Relaxed structures: amorphous SiO2/HfO2 with an oxide layer of 75% Cs and 25% Na

Each slab has the added oxide between SiO2 below and HfO2 above. Learned potentials melted, quenched and relaxed it. DFT then relaxed only its middle, for up to 12 steps.

A slab (Cs6Hf24Na2O100Si24), relaxed in r2SCAN:
156
Lattice="10.5 0 0 0 10.5 0 0 0 30" pbc="T T F"
O 9.739 0.756 5.194
O 1.187 9.284 5.324
O 9.006 8.667 5.522
O 8.738 3.546 5.621
O 8.251 6.157 5.606
Si 10.173 9.781 5.78
O 3.973 8.956 5.923
O 6.047 0.08 6.039
O 2.245 6.961 5.981
Si 9.345 2.083 6.105
O 5.645 2.652 6.13
O 3.972 4.904 6.13
O 6.487 8.022 6.192
Si 2.411 8.58 6.196
Si 8.047 7.609 6.319
Si 8.325 4.835 6.543
O 3.032 2.526 6.648
Si 5.438 9.182 6.598
Si 6.451 1.424 6.843
O 0.265 2.458 6.771
Si 4.377 3.445 6.762
Si 2.793 5.747 6.909
O 8.058 1.578 6.965
Si 1.647 2.975 7.403
O 1.712 4.614 7.381
O 6.914 4.845 7.389
O 10.213 9.863 7.401
O 9.506 5.06 7.655
O 2.159 9.079 7.731
O 8.411 7.379 7.928
O 3.34 6.514 8.222
O 5.422 9.258 8.242
O 4.755 3.789 8.322
O 0.404 7.352 8.325
Si 0.667 8.96 8.345
O 5.941 1.275 8.376
Si 9.608 6.411 8.553
O 1.731 2.239 8.832
Si 6.05 4.673 8.77
Si 5.809 10.468 9.33
O 5.511 6.087 9.508
Si 4.142 6.896 9.508
O 7.052 3.969 9.762
O 0.496 9.564 9.761
O 9.619 5.886 10.073
O 7.189 10.071 10.087
O 4.655 0.326 10.397
Si 1.639 2.455 10.47
O 3.527 7.746 10.647
O 0.958 3.92 10.697
O 8.105 1.854 10.946
O 0.854 1.207 11.155
O 3.111 2.357 11.153
Si 7.145 3.147 11.171
Si 0.24 5.332 11.175
O 1.345 6.529 11.163
Si 0.433 10.151 11.238
Si 7.931 0.307 11.392
O 5.635 2.623 11.403
Si 4.463 1.524 11.53
O 9.371 10.082 11.691
Si 2.255 7.661 11.921
O 1.438 9.128 12.02
O 7.619 4.192 12.253
O 6.986 0.075 12.646
O 10.008 5.197 12.572
O 4.525 0.883 13.001
Cs 7.624 7.441 13.025
O 2.928 7.267 13.241
Si 8.887 4.202 13.406
O 9.434 2.748 13.594
Si 5.813 0.161 13.854
O 5.41 9.188 14.324
O 8.303 5.056 14.602
Cs 5.062 5.362 14.659
Cs 1.667 2.064 14.808
Na 3.106 8.697 14.923
O 6.373 0.853 15.157
Na 8.137 2.307 15.452
O 3.979 3.379 16.101
O 3.715 0.181 16.402
O 4.665 7.722 16.377
Hf 5.352 9.647 16.577
Cs 9.402 9.613 16.66
O 9.828 2.108 16.835
Cs 9.902 5.858 16.871
O 2.155 5.605 17.076
O 1.974 8.714 17.267
Hf 3.082 3.883 17.629
Hf 3.268 7.205 17.734
O 1.993 2.003 17.84
O 6.785 10.218 17.816
Hf 2.669 0.032 18.13
O 4.41 5.422 18.344
O 4.293 9.095 18.488
Hf 0.001 2.015 18.575
Cs 7.264 3.755 18.838
O 0.718 10.438 18.989
O 0.068 3.994 19.182
O 8.846 1.167 19.327
O 7.825 8.241 19.356
O 3.732 3.319 19.526
O 0.341 7.212 19.65
Hf 7.388 10.395 19.724
O 3.132 7.165 19.806
O 3.592 0.522 19.928
O 6.225 1.505 20.163
Hf 4.118 5.356 20.34
Hf 0.369 9.03 20.408
Hf 0.345 5.441 20.485
Hf 4.087 8.826 20.509
O 5.564 6.848 20.701
Hf 4.529 2.104 20.802
Hf 7.476 7.223 20.927
O 8.916 5.675 20.992
O 2.197 4.887 21.11
O 2.178 9.352 21.144
O 5.883 9.528 21.094
O 9.099 9.555 21.119
O 5.498 4.139 21.161
O 0.4 3.023 22.732
O 3.925 3.024 22.735
O 7.413 3.021 22.738
O 0.415 8.274 22.73
O 3.935 8.275 22.728
O 7.425 8.272 22.733
O 0.416 0.301 22.923
O 3.921 0.303 22.921
O 7.419 0.303 22.93
O 0.417 5.549 22.93
O 3.923 5.55 22.931
O 7.419 5.552 22.936
Hf 2.168 4.443 23.215
Hf 5.671 4.437 23.224
Hf 9.165 4.437 23.221
Hf 2.169 9.692 23.208
Hf 5.671 9.688 23.211
Hf 9.167 9.687 23.214
Hf 0.412 1.774 24.315
Hf 3.917 1.773 24.316
Hf 7.415 1.774 24.323
Hf 0.421 7.026 24.316
Hf 3.926 7.028 24.315
Hf 7.423 7.028 24.322
O 2.166 0.633 24.733
O 5.663 0.628 24.739
O 9.168 0.628 24.741
O 2.16 3.073 24.682
O 5.665 3.071 24.7
O 9.159 3.071 24.699
O 2.172 5.886 24.739
O 5.67 5.882 24.747
O 9.174 5.881 24.745
O 2.176 8.326 24.679
O 5.676 8.325 24.691
O 9.172 8.323 24.693

A slab (Cs6Hf24Na2O100Si24), relaxed in r2SCAN:
156
Lattice="10.5 0 0 0 10.5 0 0 0 30" pbc="T T F"
O 0.157 7.94 5.348
O 8.508 2.124 5.38
O 2.84 7.321 5.43
O 8 7.351 5.391
O 0.565 1.267 5.535
O 2.162 9.77 5.544
O 5.884 2.443 5.62
O 5.411 6.386 5.595
O 7.429 4.682 5.748
O 9.048 9.944 5.746
O 3.276 1.653 5.751
Si 1.643 8.293 5.927
Si 9.534 1 6.013
Si 9.2 8.319 5.997
Si 7.337 3.072 6.054
Si 6.974 6.236 6.067
Si 1.981 0.748 6.16
Si 3.934 6.487 6.29
O 3.195 5.057 6.515
Si 4.66 1.943 6.569
O 4.979 0.571 7.385
O 1.437 8.235 7.524
O 9.583 1.3 7.617
O 9.196 7.953 7.6
O 7.467 2.858 7.662
O 4.41 3.12 7.659
O 7.012 6.582 7.668
O 4.149 7.168 7.731
O 1.915 0.639 7.805
Si 3.121 4.091 7.803
O 1.792 3.168 7.935
O 7.395 0.229 8.232
Si 8.22 1.629 8.42
Si 5.835 0.018 8.638
Si 8.152 7.243 8.628
Si 1.863 1.843 8.897
O 5.455 8.997 8.996
O 3.077 5.02 9.112
Si 1.5 8.403 9.087
Si 4.37 7.827 9.168
O 7.839 8.462 9.644
O 3.016 8.572 9.614
O 8.652 6.073 9.659
O 0.903 7.027 9.719
O 0.686 9.609 9.797
O 0.575 1.919 9.903
O 3.144 1.93 9.884
O 5.736 0.981 9.969
O 8.231 1.705 10.039
O 4.672 6.651 10.29
Si 3.63 5.388 10.565
Si 6.987 1.122 11.01
O 4.207 4.051 11.245
Si 7.99 8.767 11.213
Si 8.679 5.979 11.291
Si 1.092 6.801 11.309
Si 3.509 2.504 11.421
Si 0.484 9.563 11.41
Si 0.644 2.019 11.528
O 2.431 5.927 11.559
O 7.103 10.062 11.595
O 9.444 9.238 11.708
O 8.062 4.603 11.818
O 10.233 6.081 11.832
O 7.815 7.27 11.899
O 1.951 2.864 11.97
O 1.286 8.269 12.013
O 0.832 0.475 12.088
O 9.838 2.657 12.21
O 7.192 2.131 12.255
O 4.326 1.597 12.361
Si 8.357 3.219 12.699
Cs 5.493 5.42 13.783
O 8.327 3.495 14.241
Cs 0.965 4.691 14.452
Cs 9.296 0.043 14.669
Cs 4.056 0.528 15.12
O 4.864 3.538 15.651
Na 6.923 2.666 15.832
O 1.311 9.682 15.978
O 7.054 0.631 16.632
O 0.928 6.724 16.61
O 2.112 4.209 17.03
O 4.675 6.06 17.212
Cs 7.716 6.18 17.198
Hf 4.125 4.016 17.304
Hf 0.741 8.561 17.367
O 9.303 9.315 17.357
Cs 0.94 1.635 17.496
O 3.819 2.107 18.021
Hf 7.681 10.188 18.104
Hf 0.977 5.439 18.169
O 9.945 4.076 18.281
O 6.397 8.527 18.491
O 2.565 8.43 18.633
O 10.164 7.15 18.721
O 5.811 3.664 18.775
Hf 4.099 6.946 18.821
O 2.794 5.574 19.169
O 8.809 0.918 19.369
Hf 4.871 1.708 19.599
O 6.274 0.205 19.803
O 0.772 10.334 19.824
O 5.58 6.33 20.045
Hf 9.481 3.861 20.204
O 3.476 0.522 20.289
O 8.183 5.469 20.273
O 0.38 5.285 20.416
Hf 6.144 8.79 20.427
Hf 6.262 4.511 20.521
Hf 2.436 9.386 20.459
Na 2.419 3.895 20.555
Hf 9.69 6.945 20.553
Hf 9.909 0.648 20.867
O 0.369 2.452 20.911
O 4.215 8.313 20.882
O 7.759 3.029 21.031
O 4.581 3.126 21.004
O 7.986 8.219 21.009
O 0.8 8.097 21.119
O 2.557 4.295 22.672
O 6.055 4.302 22.67
O 9.556 4.296 22.667
O 2.558 9.543 22.671
O 9.553 9.547 22.669
O 6.056 9.551 22.668
O 2.555 1.766 22.864
O 6.055 1.774 22.862
O 9.556 1.769 22.864
O 2.555 7.016 22.865
O 6.055 7.024 22.869
O 9.556 7.019 22.859
Hf 0.807 2.883 23.154
Hf 4.305 2.887 23.153
Hf 7.806 2.887 23.151
Hf 0.806 8.133 23.151
Hf 4.304 8.136 23.155
Hf 7.806 8.137 23.151
Hf 2.555 0.297 24.256
Hf 6.055 0.301 24.252
Hf 9.554 0.298 24.253
Hf 2.555 5.547 24.257
Hf 9.555 5.549 24.251
Hf 6.055 5.55 24.256
O 0.805 4.253 24.625
O 4.306 4.254 24.628
O 7.806 4.255 24.625
O 0.804 9.503 24.622
O 4.306 9.504 24.629
O 7.805 9.505 24.627
O 0.805 1.444 24.683
O 4.304 1.446 24.68
O 7.804 1.448 24.677
O 0.802 6.695 24.68
O 4.303 6.696 24.683
O 7.808 6.697 24.678

A slab (Cs6Hf24Na2O100Si24), relaxed in r2SCAN:
156
Lattice="10.5 0 0 0 10.5 0 0 0 30" pbc="T T F"
O 2.934 7.616 5.155
O 2.021 5.082 5.308
O 2.283 10.496 5.523
O 10.009 3.853 5.674
O 4.697 5.555 5.713
Si 3.159 6.142 5.839
O 1.854 2.555 5.928
O 7.084 4.106 5.929
Si 2.674 8.983 6.037
Si 1.091 3.98 6.107
O 6.705 0.15 6.287
Si 2.622 1.268 6.507
O 4.266 1.364 6.494
Si 8.585 3.684 6.52
O 9.384 10.019 6.483
Si 6.032 5.204 6.603
O 4.204 9.258 6.614
Si 5.177 0.056 6.894
O 8.49 2.088 6.864
O 6.965 6.523 6.856
O 1.292 8.655 6.868
Si 8.154 0.487 7.015
O 9.471 7.399 7.087
Si 10.236 8.835 7.279
O 2.877 6.383 7.426
O 1.141 4.42 7.673
O 8.774 4.814 7.7
Si 8.352 6.4 7.719
O 2.164 1.002 8.066
O 5.543 4.683 8.076
Si 2.068 5.465 8.489
O 5.476 10.496 8.456
O 8.065 0.122 8.593
O 10.206 9.215 8.86
O 7.964 6.7 9.235
O 3.291 4.761 9.275
Si 4.819 5.232 9.42
O 4.948 6.871 9.38
Si 2.517 0.592 9.601
O 1.071 6.095 9.653
Si 9.029 9.951 9.717
O 2.59 9.484 9.833
Si 5.306 0.291 10.013
O 3.948 1.165 10.11
Cs 8.288 3.645 10.316
O 1.393 1.238 10.531
O 9.39 0.605 10.744
O 5.532 4.703 10.749
Si 8.081 7.276 10.744
Si 5.157 7.736 10.721
O 8.323 8.861 10.655
O 5.322 9.325 10.657
O 6.439 1.076 10.841
O 1.957 3.769 11.229
Si 0.58 6.517 11.205
O 9.41 6.524 11.317
O 1.024 8.067 11.315
Si 2.47 8.766 11.315
O 6.573 7.238 11.399
O 3.722 7.654 11.529
Si 1.349 2.388 11.659
O 10.253 2.544 12.067
Si 9.494 1.114 12.282
Si 6.422 1.47 12.443
Si 5.731 4.54 12.434
O 5.786 2.91 12.525
O 1.168 5.806 12.527
O 2.599 9.781 12.517
O 8.005 1.417 12.858
O 7.029 5.154 13.039
O 2.096 2.149 13.089
O 4.294 5.019 13.051
Hf 2.458 4.362 13.155
O 10.334 0.239 13.3
O 5.577 0.48 13.382
Na 4.475 8.899 13.506
Hf 1.77 0.24 14.179
Si 5.011 0.851 14.995
O 3.697 10.366 14.958
O 4.455 2.392 15.093
O 2.026 4.204 15.067
Cs 8.559 9.374 15.166
Cs 9.546 3.011 15.483
O 1.13 9.412 15.454
O 1.637 1.438 15.838
O 6.291 0.583 15.898
Cs 6.288 5.925 15.996
Cs 0.989 6.672 16.333
Hf 2.98 2.943 16.393
Na 5.959 2.638 17.052
O 4.224 4.339 17.149
O 3.248 8.461 17.068
Hf 2.2 10.185 17.099
O 3.793 1.127 17.323
O 7.696 3.827 17.537
O 0.618 10.405 18.32
Cs 8.225 0.657 18.601
O 2.485 2.983 18.573
O 10.29 3.335 18.571
O 2.5 6.286 18.702
O 5.222 6.443 18.929
O 8.161 6.413 18.94
Hf 3.889 8.084 18.906
Hf 8.681 4.477 19.03
Hf 4.005 4.82 19.08
O 2.945 9.942 19.196
Hf 3.76 1.443 19.276
O 5.131 3.08 19.514
O 5.619 8.929 19.648
O 0.494 8.127 20.024
Hf 0.965 3.023 20.163
Hf 6.814 7.182 20.191
Hf 0.913 10.059 20.319
Hf 1.33 6.419 20.386
O 2.262 1.357 20.622
O 2.592 4.54 20.573
O 7.827 3.913 20.723
O 10.412 4.824 20.663
O 3.154 7.651 20.725
O 4.883 0.923 20.84
O 10.201 1.241 20.757
O 7.859 8.749 20.793
Hf 6.035 3.145 21.407
O 5.14 5.071 21.444
Hf 6.165 9.905 21.539
O 7.183 1.414 21.637
O 7.657 6.362 21.903
O 5.635 7.886 22.162
O 2.108 9.694 22.161
O 1.743 3.05 22.286
O 1.962 6.309 22.301
O 10.119 9.669 22.284
Hf 3.32 1.058 22.423
Hf 8.958 4.737 22.541
O 10.005 6.528 22.538
Hf 8.925 0.915 22.575
O 4.368 2.876 22.576
Hf 3.262 4.67 22.6
Hf 3.551 8.094 22.609
O 9.614 2.833 22.78
O 4.546 10.018 22.847
Hf 8.621 8.037 22.946
O 7.618 9.831 22.944
O 7.049 4.25 23.32
Hf 6.176 6.114 23.399
O 4.181 6.261 23.661
Hf 0.926 9.767 23.874
Hf 0.751 2.882 23.98
Hf 0.865 6.42 23.999
O 2.139 1.099 24.086
O 2.22 8.146 24.239
O 10.134 0.917 24.268
O 2.131 4.525 24.309
O 10.155 4.708 24.321
O 7.451 7.241 24.351
O 10.193 8.178 24.424

A slab (Cs6Hf24Na2O100Si24), relaxed in r2SCAN:
156
Lattice="10.5 0 0 0 10.5 0 0 0 30" pbc="T T F"
O 0.076 7.246 5.233
O 2.615 6.814 5.409
O 3.907 4.44 5.813
O 7.717 6.801 5.762
O 5.443 2.107 5.899
O 1.752 9.341 5.874
O 6.523 4.466 5.95
Si 1.427 7.761 5.984
O 3.986 0.092 6.059
O 5.176 6.732 6.051
Si 3.738 6.014 6.241
Si 9.23 7.217 6.162
O 6.92 10.473 6.245
O 9.103 8.836 6.348
Si 5.208 3.607 6.376
Si 6.545 5.991 6.518
Si 5.449 0.635 6.579
Si 2.524 10.424 6.806
O 1.488 1.186 7.032
Si 8.323 10.082 7.015
O 9.348 0.839 7.217
O 10.342 3.313 7.246
O 9.539 5.99 7.206
O 1.266 7.563 7.601
Si 0.108 1.765 7.727
O 3.376 6.123 7.826
O 5.057 3.62 7.993
Si 10.142 4.735 8.027
O 5.37 0.556 8.198
O 6.45 5.825 8.169
O 2.964 9.984 8.325
O 7.96 9.428 8.442
O 1.083 5.178 8.637
Si 2.001 6.512 8.597
Si 5.653 4.68 9.056
Si 4.172 0.146 9.204
O 0.617 1.966 9.345
O 9.147 4.499 9.318
O 3.433 1.429 9.906
O 6.472 3.628 9.982
O 4.498 5.287 10.02
O 2.308 7.187 9.994
Si 8.309 9.526 10.059
O 4.656 9.54 10.197
O 9.181 0.48 10.386
O 9.449 8.37 10.374
Si 2.157 2.124 10.499
Si 10.178 1.635 10.79
O 2.588 3.586 10.947
O 6.969 9.511 10.862
Si 9.099 4.568 10.964
O 9.732 3.068 11.333
Si 3.793 4.684 11.358
O 9.88 5.909 11.409
O 1.145 1.352 11.529
Si 6.501 3.471 11.613
Si 2.555 7.366 11.602
Si 9.935 7.537 11.717
Si 5.351 9.173 11.679
O 7.73 4.551 11.854
O 3.71 8.371 12.047
O 6.89 2.01 12.122
O 2.986 5.845 12.117
O 1.029 7.781 12.118
O 5.013 3.956 12.158
O 5.152 0.066 12.541
O 6.167 8.109 12.661
O 8.948 8.029 12.869
Si 6.378 0.885 13.299
O 7.551 10.226 13.519
Si 7.496 8.543 13.58
Cs 2.545 10.464 14.114
O 5.946 1.683 14.566
O 7.444 7.877 14.989
Cs 7.298 4.93 15.642
Cs 1.597 3.311 16.049
Cs 0.569 7.463 16.311
Cs 4.453 7.958 16.315
Cs 8.5 1.358 16.353
Na 4.93 1.207 16.509
O 2.898 0.111 16.804
O 9.82 4.829 16.81
O 2.909 5.575 16.966
Na 7.577 8.229 17.149
O 6.377 10.138 17.249
O 9.057 8.81 18.595
Hf 2.803 0.199 18.75
O 7.867 3.73 18.661
O 1.282 3.931 18.698
Hf 9.851 4.997 18.73
O 0.96 1.254 18.781
O 4.605 1.382 18.769
O 4.693 4.057 18.811
Hf 2.89 5.269 18.845
O 8.067 6.324 18.75
O 0.95 6.431 18.82
O 4.951 6.574 18.783
Hf 6.164 0.011 19.119
O 8.178 0.887 19.081
O 1.408 9.241 19.241
Hf 6.414 5.067 19.313
O 4.253 9.349 19.346
Hf 10.034 10.329 19.471
O 6.617 8.865 20.195
Hf 1.169 2.665 20.341
O 9.832 3.651 20.326
Hf 8.321 7.732 20.282
Hf 8.105 2.5 20.363
Hf 4.559 2.673 20.399
Hf 1.006 7.643 20.401
Hf 4.839 7.739 20.363
O 2.882 3.827 20.615
O 2.926 6.782 20.64
O 2.851 1.239 20.739
O 6.304 1.237 20.845
O 6.386 3.728 20.773
O 9.863 6.392 20.811
O 9.931 1.244 20.929
O 6.47 6.436 20.876
O 9.911 8.97 20.932
O 1.152 2.384 22.515
O 4.643 2.384 22.515
O 8.149 2.379 22.513
O 1.156 7.631 22.496
O 4.639 7.632 22.497
O 8.149 7.626 22.494
O 1.151 5.102 22.708
O 4.651 5.103 22.708
O 8.15 5.097 22.699
O 1.153 10.356 22.698
O 4.649 10.356 22.698
O 8.151 10.352 22.692
Hf 2.901 0.975 22.996
Hf 6.401 0.97 22.99
Hf 9.902 0.969 22.991
Hf 2.9 6.219 22.987
Hf 6.401 6.214 22.982
Hf 9.901 6.213 22.982
Hf 1.151 3.632 24.102
Hf 4.65 3.633 24.102
Hf 8.151 3.63 24.099
Hf 1.153 8.879 24.083
Hf 4.649 8.881 24.083
Hf 8.151 8.878 24.078
O 6.399 7.585 24.448
O 9.902 7.582 24.45
O 2.9 2.337 24.478
O 6.401 2.334 24.468
O 9.9 2.332 24.471
O 2.901 4.782 24.521
O 6.404 4.779 24.521
O 9.897 4.777 24.52
O 2.899 7.587 24.461
O 2.901 10.029 24.515
O 6.403 10.025 24.51
O 9.899 10.023 24.508

A slab (Cs6Hf24Na2O100Si24), relaxed in r2SCAN:
156
Lattice="10.5 0 0 0 10.5 0 0 0 30" pbc="T T F"
O 3.287 2.171 5.425
O 3.533 9.895 5.369
O 1.272 0.677 5.457
O 3.229 7.18 5.718
O 9.991 2.781 5.812
O 2.45 4.68 5.935
Si 2.821 0.724 5.972
O 5.011 3.895 6.112
O 9.232 0.253 6.161
Si 0.002 1.269 6.219
O 7.404 2.807 6.268
Si 3.462 3.5 6.331
Si 3.416 8.642 6.399
Si 2.376 6.126 6.629
Si 8.826 3.444 6.739
O 8.62 5.064 6.838
O 0.836 6.633 6.791
Si 6.089 3.212 7.116
O 1.993 8.897 7.195
O 4.726 8.61 7.332
O 7.237 9.408 7.286
O 6.768 6.92 7.532
Si 8.752 9.887 7.46
O 3.221 0.674 7.578
O 9.786 8.64 7.633
Si 0.744 7.982 7.722
O 0.48 1.343 7.778
O 5.498 1.942 7.938
O 3.233 3.182 7.931
Si 7.53 5.58 7.954
Si 6.188 8.374 7.95
O 3.021 6.167 8.144
O 6.457 4.384 8.167
O 9.069 2.975 8.281
Si 3.953 1.817 8.48
O 8.807 0.345 8.779
Si 9.789 1.639 8.838
O 1.151 7.542 9.258
Si 2.715 7.038 9.508
O 7.803 5.775 9.601
O 6.171 8.46 9.553
O 3.59 8.353 9.821
O 3.923 1.766 10.067
O 10.476 1.898 10.217
Cs 0.171 4.798 10.328
Si 4.958 8.735 10.619
O 5.297 4.795 10.67
O 2.926 6.043 10.736
Si 6.911 5.11 10.885
O 5.079 10.259 11.012
O 7.826 3.843 11.312
Si 4.733 1.281 11.417
Si 3.906 5.011 11.576
O 6.137 2 11.689
Cs 8.727 8.73 11.749
Si 10.334 1.339 11.793
O 8.677 1.389 11.935
O 2.923 3.782 11.898
O 5.151 7.902 11.945
O 0.384 10.4 11.981
O 6.981 6.138 12.159
Si 7.563 2.52 12.315
O 0.482 2.647 12.497
O 3.86 1.34 12.726
O 4.46 5.665 12.947
Si 5.681 6.778 13.039
Si 1.661 3.637 13.063
O 1.034 5.065 13.258
Na 9.112 4.967 13.604
Cs 1.622 8.293 13.682
O 7.648 2.903 13.833
Si 3.441 1.58 14.301
O 2.337 2.787 14.268
O 5.968 7.33 14.45
Cs 6.566 10.25 14.5
O 3.117 0.135 14.85
O 4.615 2.207 15.216
O 9.619 7.585 15.468
O 9.13 0.654 15.552
O 9.256 4.408 15.622
Hf 8.531 2.498 15.96
Cs 3.74 5.229 15.98
O 0.956 9.818 16.055
O 6.714 1.954 16.572
Hf 9.608 9.356 16.595
Hf 9.99 5.956 16.673
Si 5.13 1.877 16.774
Hf 2.696 9.972 16.818
Na 5.676 8.439 17
O 4.556 0.396 17.215
O 3.184 8.136 17.289
O 7.654 9.451 17.273
O 1.169 4.856 17.394
O 9.067 2.85 17.79
O 4.492 2.97 17.765
O 0.225 7.706 17.886
O 8.729 6.154 18.095
O 9.734 10.323 18.442
O 2.19 10.258 18.753
Hf 1.975 7.891 19.082
Hf 1.606 4.197 19.199
O 5.865 9.11 19.18
Hf 7.582 10.124 19.166
Cs 6.004 6.391 19.446
O 6.798 3.641 19.482
O 6.005 1.086 19.587
O 0.68 2.429 19.567
Hf 8.703 3.227 19.63
Hf 9.705 6.984 19.731
Hf 4.988 2.934 19.773
O 3.474 4.458 19.831
O 1.152 6.083 19.759
Hf 4.372 10.275 19.752
Hf 0.341 0.329 19.923
O 8.418 8.521 20.217
O 0.623 8.729 20.208
O 8.745 1.281 20.29
O 3.53 1.558 20.323
O 3.464 8.5 20.294
O 9.003 5.103 20.352
O 4.74 3.293 21.928
O 9.993 3.287 21.945
O 4.741 6.794 21.924
O 9.992 6.79 21.945
O 4.739 10.295 21.928
O 9.991 10.286 21.942
O 2.215 3.293 22.126
O 7.467 3.295 22.133
O 2.212 6.792 22.122
O 7.469 6.797 22.134
O 2.212 10.29 22.123
O 7.465 10.299 22.135
Hf 3.332 1.542 22.409
Hf 8.583 1.545 22.429
Hf 3.331 5.045 22.409
Hf 8.584 5.045 22.429
Hf 3.331 8.542 22.407
Hf 8.583 8.548 22.427
Hf 0.752 3.289 23.524
Hf 5.993 3.296 23.516
Hf 0.751 6.79 23.524
Hf 5.993 6.797 23.513
Hf 0.75 10.288 23.522
Hf 5.991 10.298 23.517
O 1.902 1.539 23.941
O 4.702 1.549 23.885
O 9.96 1.539 23.898
O 1.899 5.044 23.941
O 4.7 5.05 23.883
O 7.14 5.047 23.946
O 9.956 5.038 23.902
O 1.9 8.537 23.941
O 4.7 8.547 23.881
O 7.14 8.549 23.947
O 9.956 8.546 23.901
O 7.143 1.549 23.951

A slab (Cs6Hf24Na2O100Si24), relaxed in r2SCAN:
156
Lattice="10.5 0 0 0 10.5 0 0 0 30" pbc="T T F"
O 6.418 1.572 5.38
O 6.151 4.342 5.406
O 4.098 6.416 5.381
O 1.29 6.825 5.425
O 9.166 7.465 5.525
O 8.534 3.008 5.553
O 7.341 9.453 5.686
Si 6.956 3.012 5.949
O 4.811 10.078 5.945
O 0.769 2.7 5.952
O 10.021 4.987 6.015
Si 5.498 5.743 6.013
O 6.619 6.899 5.957
Si 6.309 0.128 6.139
Si 2.75 7.057 6.12
Si 10.364 6.546 6.155
Si 7.791 7.989 6.24
O 2.642 0.963 6.41
Si 9.867 3.431 6.36
O 2.774 8.665 6.351
Si 3.431 10.082 6.774
Si 2.055 2.389 6.908
O 3.116 3.634 6.928
O 5.06 5.32 7.52
O 2.64 6.227 7.514
O 6.863 2.955 7.582
O 6.517 0.387 7.724
O 10.346 6.828 7.766
O 8.091 8.083 7.847
O 9.66 3.035 7.935
Si 3.524 4.917 7.873
O 3.594 10.123 8.38
O 1.585 2.335 8.466
Si 6.589 1.735 8.61
Si 9.029 7.041 8.686
O 8.13 5.674 8.86
Na 8.635 9.953 8.911
Si 0.05 2.237 9.056
O 10.245 0.718 9.251
O 5.219 2.057 9.376
O 3.307 4.55 9.407
O 5.729 9.157 9.733
O 7.695 1.468 9.758
Si 4.17 9.622 9.805
O 9.589 7.7 10.041
O 5.742 4.942 10.183
Si 7.238 5.525 10.277
O 10.366 3.175 10.395
O 3.46 8.308 10.398
Si 4.25 4.618 10.705
O 3.935 0.408 10.804
Si 4.84 1.754 10.933
O 7.034 7.073 10.878
O 7.985 4.365 11.138
Si 6.533 8.622 11.075
O 7.726 9.737 11.145
O 1.435 7.229 11.246
Si 7.641 0.873 11.294
O 4.195 3.155 11.467
Si 9.587 4.085 11.478
O 10.118 5.585 11.522
Si 10.3 7.187 11.496
Cs 1.004 10.247 11.461
O 3.709 5.833 11.623
Si 2.983 7.308 11.6
O 6.164 1.375 11.81
O 8.863 1.298 12.197
O 5.58 8.871 12.338
O 9.821 8.01 12.737
O 9.82 3.526 12.972
O 3.327 7.932 13.053
Si 4.431 9.086 13.513
Si 9.571 2.01 13.569
O 3.607 10.482 13.558
O 0.488 1.258 13.841
O 8.505 2.001 14.723
Hf 2.188 0.559 14.914
O 5.204 8.864 14.888
Cs 8.749 9.569 14.902
Cs 3.724 5.447 15.611
Cs 10.322 6.341 15.554
O 2.496 2.33 15.666
O 1.236 9.512 15.667
Cs 5.869 2.115 15.824
O 3.487 0.17 16.712
O 3.362 7.973 16.81
O 7.12 8.945 16.947
Hf 4.957 9.093 16.909
Cs 9.114 2.845 17.363
Hf 1.748 9.021 17.54
Hf 2.539 2.134 17.721
O 1.206 3.586 17.849
O 10.263 8.657 17.945
O 3.817 3.801 17.961
O 1.441 6.793 18.051
O 1.298 0.507 18.202
O 5.602 7.389 18.228
O 5.721 0.116 18.25
O 6.527 4.235 18.307
O 9.102 5.776 18.401
Hf 7.183 6.109 18.726
Hf 7.419 9.504 18.8
Hf 1.907 5.135 18.918
O 8.677 0.49 19.113
O 3.523 9.156 19.328
Hf 10.16 7.32 19.501
O 3.489 1.899 19.56
Hf 5.009 3.809 19.633
O 8.186 7.814 19.601
Hf 0.025 0.349 19.822
O 3.649 5.645 19.828
Hf 4.649 0.391 19.933
Hf 4.502 7.494 19.937
O 5.991 2.114 20.319
O 0.706 5.671 20.348
O 0.58 2.074 20.386
Na 8.622 3.103 20.407
O 6.135 5.706 20.362
O 0.693 9.004 20.358
O 5.958 9.111 20.358
O 4.766 0.349 21.994
O 10.016 0.347 21.997
O 4.765 3.849 21.995
O 10.015 3.849 21.998
O 10.015 7.35 21.997
O 4.765 7.351 21.995
O 2.044 0.346 22.194
O 7.294 0.348 22.191
O 2.043 3.846 22.197
O 7.294 3.848 22.193
O 2.043 7.346 22.195
O 7.294 7.347 22.192
Hf 0.933 2.094 22.482
Hf 6.183 2.099 22.479
Hf 0.931 5.595 22.483
Hf 6.182 5.599 22.478
Hf 0.931 9.095 22.482
Hf 6.181 9.098 22.477
Hf 3.52 0.344 23.581
Hf 8.767 0.347 23.581
Hf 3.519 3.845 23.582
Hf 8.768 3.847 23.582
Hf 3.519 7.345 23.582
Hf 8.768 7.347 23.582
O 2.374 2.094 24.007
O 4.816 2.097 23.951
O 7.623 2.098 24.004
O 10.065 2.096 23.955
O 2.373 5.596 24.01
O 4.814 5.598 23.95
O 7.623 5.599 24.006
O 10.064 5.599 23.956
O 2.375 9.095 24.007
O 4.815 9.098 23.953
O 7.623 9.098 24.004
O 10.064 9.098 23.957
